Relaxed crystal structures

Li2CoSi4O10 (P212121), relaxed in r2SCAN+U:
{"group": "P2_12_12_1", "cell": {"a": 6.868, "b": 9.433, "c": 14.188}, "sites": [["Li", "4a", 0.0386, 0.0759, 0.4899], ["Li", "4a", 0.1795, 0.8963, 0.6916], ["Co", "4a", 0.0196, 0.1641, 0.6745], ["Si", "4a", 0.0194, 0.4194, 0.5618], ["Si", "4a", 0.2102, 0.4457, 0.2081], ["Si", "4a", 0.201, 0.8991, 0.3566], ["Si", "4a", 0.2499, 0.4225, 0.8948], ["O", "4a", 0.0312, 0.4387, 0.132], ["O", "4a", 0.0145, 0.2522, 0.5486], ["O", "4a", 0.0267, 0.4732, 0.8912], ["O", "4a", 0.1363, 0.5067, 0.4828], ["O", "4a", 0.1311, 0.5304, 0.3004], ["O", "4a", 0.1262, 0.4483, 0.6628], ["O", "4a", 0.1955, 0.7048, 0.7344], ["O", "4a", 0.2034, 0.9829, 0.9293], ["O", "4a", 0.2631, 0.2525, 0.9055], ["O", "4a", 0.2278, 0.0842, 0.7508]]}

BaNd2CoO5 (Immm), relaxed in r2SCAN+U:
{"group": "Immm", "cell": {"a": 3.825, "b": 5.964, "c": 11.872}, "sites": [["Ba", "2a", 0, 0, 0], ["Nd", "4j", 0.5, 0, 0.297], ["Co", "2c", 0.5, 0.5, 0], ["O", "2d", 0.5, 0, 0.5], ["O", "8l", 0, 0.2428, 0.3542]]}

CoAs2O6 (P-31m), relaxed in r2SCAN+U:
{"group": "P-31m", "cell": {"a": 4.789, "c": 4.503}, "sites": [["Co", "1a", 0, 0, 0], ["As", "2d", "1/3", "2/3", 0.5], ["O", "6k", 0.3638, 0, 0.276]]}

SrSmCoO4 (I4mm), relaxed in r2SCAN+U:
{"group": "I4mm", "cell": {"a": 3.752, "c": 12.088}, "sites": [["Sr", "2a", 0, 0, 0], ["Sm", "2a", 0, 0, 0.2798], ["Co", "2a", 0, 0, 0.6383], ["O", "2a", 0, 0, 0.473], ["O", "2a", 0, 0, 0.8009], ["O", "4b", 0, 0.5, 0.152]]}

SrNdCoO4 (I4mm), relaxed in r2SCAN+U:
{"group": "I4mm", "cell": {"a": 3.771, "c": 12.197}, "sites": [["Sr", "2a", 0, 0, 0], ["Nd", "2a", 0, 0, 0.2796], ["Co", "2a", 0, 0, 0.637], ["O", "2a", 0, 0, 0.4746], ["O", "2a", 0, 0, 0.8001], ["O", "4b", 0, 0.5, 0.1493]]}

Li2CoSnO4 (P2/m), relaxed in r2SCAN+U:
{"group": "P2/m", "cell": {"a": 5.194, "b": 3.061, "c": 5.315, "beta": 110.03}, "sites": [["Li", "1a", 0, 0, 0], ["Li", "1f", 0, 0.5, 0.5], ["Co", "1e", 0.5, 0.5, 0], ["Sn", "1g", 0.5, 0, 0.5], ["O", "2m", 0.2747, 0, 0.7474], ["O", "2n", 0.2586, 0.5, 0.2649]]}

BaSm2CoO5 (Immm), relaxed in r2SCAN+U:
{"group": "Immm", "cell": {"a": 3.797, "b": 5.889, "c": 11.721}, "sites": [["Ba", "2a", 0, 0, 0], ["Sm", "4j", 0.5, 0, 0.2968], ["Co", "2c", 0.5, 0.5, 0], ["O", "2d", 0.5, 0, 0.5], ["O", "8l", 0, 0.2421, 0.3521]]}
